Computed properties of TlBiCl4 (Cmmm)

This crystal was built from TlSbI4 (Cmmm; itself a randomly generated crystal) by replacing Sb by Bi, then replacing I by Cl.

Structure relaxed by PBEsol in the program VASP. Also run on that structure: G0W0@PBE (ABINIT) and GLLB-SC (GPAW). Relaxed separately: the machine-learned potential PET-OMAD-S.

Computing times, on virtual CPUs of a shared server
Method | k-points | One run
PBEsol (VASP) | 4×4×6 | not given
GLLB-SC (GPAW) | 4×4×6 | 62 s on 2 CPUs
HSE06@PBE (GPAW) | 2×2×3 | 41 s on 2 CPUs
G0W0@PBE (ABINIT) | 2×2×3 | not given
PET-OMAD-S | n/a | under 1 s on 1 CPU
One run is the wall time to compute the 6-atom cell from scratch, at fixed geometry with those k-points, plus any analysis of its bands, orbitals and charges, which differs between methods.

The G0W0@PBE gap is rough, as its k-mesh is coarse. Spin-orbit coupling is left out of the properties listed below, though the crystal holds Bi and Tl. In PBEsol, the valence edge lies off the points of symmetry and was only roughly located, which at times puts the hole mass 10% or more off.

data_TlBiCl4
_symmetry_space_group_name_H-M 'Cmmm'
_symmetry_Int_Tables_number 65
_cell_length_a 9.823
_cell_length_b 10.105
_cell_length_c 4.154
_cell_angle_alpha 90
_cell_angle_beta 90
_cell_angle_gamma 90
loop_
_atom_site_label
_atom_site_fract_x
_atom_site_fract_y
_atom_site_fract_z
Bi1 0 0.5 0
Cl1 0.2297 0 0
Cl2 0 0.3196 0.5
Tl1 0 0 0.5

Tl has 6 Cl at 3.07 to 3.23 Å; Bi has 6 Cl at 2.66 to 2.76 Å.

Property | Method and value
Band gap (eV) | PBEsol gives 1.54, G0W0@PBE gives 3.08, GLLB-SC gives 3.20
Formation energy (eV/atom) | PBEsol gives −0.989, PET-OMAD-S gives −0.990
Volume per atom (Å³) | PBEsol gives 34.36, PET-OMAD-S gives 34.41
Harmonic-mean electron mass (m_e) | PBEsol gives 0.492, GLLB-SC gives 0.620
Harmonic-mean hole mass (m_e) | PBEsol gives 0.62, GLLB-SC gives 0.68
Mean electronic permittivity | PBEsol gives 4.15

In PBEsol the gap is nearly direct; the valence edge is mainly Cl p and Tl s; the conduction edge is mainly Bi p.

At 0 K, PBEsol finds a vibration that is very soft or unstable.